Relaxed surfaces of NbCo2 (I4/mmm)

Miller indices refer to the conventional cell with roughly a = 3.0 Å, c = 8.5 Å. A slab's termination, or an adsorbate's site, needn't be the most stable one. Unless it was free, the lattice is the bulk crystal's, which may come from another functional.

A (110) slab (20 Co and 10 Nb atoms), relaxed in r2SCAN+D3(BJ) with the first 6 atoms held:
30
Lattice="4.3295 0 0 0 8.4904 0 0 0 23.4391" pbc="T T F"
Nb 2.165 0 11.72
Co 0 1.456 11.72
Co 2.165 2.79 11.72
Nb 0 4.245 11.72
Co 2.165 5.701 11.72
Co 0 7.035 11.72
Nb 2.165 0 7.275
Nb 0 4.245 7.275
Co 0 1.448 7.562
Co 2.165 2.797 7.562
Co 2.165 5.693 7.562
Co 0 7.043 7.562
Co 2.165 1.395 9.504
Co 0 2.85 9.504
Co 0 5.64 9.504
Co 2.165 7.096 9.504
Nb 0 0 9.557
Nb 2.165 4.245 9.557
Nb 0 0 13.882
Co 2.165 1.395 13.936
Co 0 2.85 13.936
Nb 2.165 4.245 13.882
Co 0 5.64 13.936
Co 2.165 7.096 13.936
Co 0 1.448 15.877
Co 2.165 2.797 15.877
Co 2.165 5.693 15.877
Co 0 7.043 15.877
Nb 2.165 0 16.164
Nb 0 4.245 16.164

A (001) slab (8 Co and 4 Nb atoms, net moment 0.4 μB), relaxed in r2SCAN+D3(BJ):
12
Lattice="3.0615 0 0 0 3.0615 0 0 0 30.4267" pbc="T T F"
Co 1.531 1.531 7.446
Nb 0 0 8.782
Co 1.531 1.531 10.278
Co 0 0 11.623
Nb 1.531 1.531 13.089
Co 0 0 14.548
Co 1.531 1.531 15.879
Nb 0 0 17.338
Co 1.531 1.531 18.804
Co 0 0 20.149
Nb 1.531 1.531 21.644
Co 0 0 22.981

A (103) slab (24 Co and 12 Nb atoms), relaxed in r2SCAN+D3(BJ) with the first 12 atoms held:
36
Lattice="3.0615 0 0 0 12.5076 0 0 0 25.2304" pbc="T T F"
Co 1.531 5.899 11.546
Co 0 12.153 11.546
Nb 1.531 1.758 11.576
Co 0 3.87 11.606
Nb 0 8.011 11.576
Co 1.531 10.124 11.606
Co 1.531 3.651 13.625
Co 0 9.905 13.625
Co 0 1.622 13.684
Nb 0 5.763 13.654
Co 1.531 7.876 13.684
Nb 1.531 12.017 13.654
Nb 0 0.005 7.353
Co 0 4.102 7.432
Nb 1.531 6.259 7.353
Co 1.531 10.355 7.432
Co 1.531 2.086 7.63
Co 0 8.34 7.63
Co 0 6.157 9.436
Co 1.531 12.411 9.436
Co 0 1.875 9.515
Nb 1.531 4.045 9.489
Co 1.531 8.128 9.515
Nb 0 10.298 9.489
Nb 0 3.477 15.742
Co 1.531 5.646 15.715
Nb 1.531 9.73 15.742
Co 0 11.9 15.715
Co 1.531 1.364 15.794
Co 0 7.618 15.794
Co 0 5.435 17.6
Co 1.531 11.689 17.6
Co 1.531 3.419 17.798
Co 0 9.673 17.798
Nb 0 1.262 17.878
Nb 1.531 7.516 17.878

A (112) slab (24 Co and 12 Nb atoms), relaxed in r2SCAN+D3(BJ) with the first 16 atoms held:
36
Lattice="4.3295 0 0 0 9.5305 0 0 0 25.745" pbc="T T F"
Co 2.165 4.095 10.641
Co 2.165 8.86 10.641
Co 0 0.518 11.247
Co 0 5.284 11.247
Nb 2.165 1.815 11.908
Nb 2.165 6.58 11.908
Co 0 3.112 12.57
Co 0 7.877 12.57
Co 2.165 4.3 13.176
Co 2.165 9.065 13.176
Nb 0 0.832 13.837
Nb 0 5.597 13.837
Co 2.165 2.128 14.498
Co 2.165 6.894 14.498
Co 0 3.317 15.104
Co 0 8.082 15.104
Co 0 2.327 7.647
Co 0 7.092 7.647
Nb 2.165 3.897 8.1
Nb 2.165 8.663 8.1
Co 0 0.267 8.793
Co 0 5.032 8.793
Co 2.165 1.568 9.18
Co 2.165 6.333 9.18
Nb 0 2.8 9.978
Nb 0 7.565 9.978
Nb 2.165 4.612 15.767
Nb 2.165 9.377 15.767
Co 0 1.079 16.565
Co 0 5.844 16.565
Co 2.165 2.379 16.952
Co 2.165 7.145 16.952
Nb 0 3.515 17.645
Nb 0 8.28 17.645
Co 2.165 0.32 18.098
Co 2.165 5.085 18.098
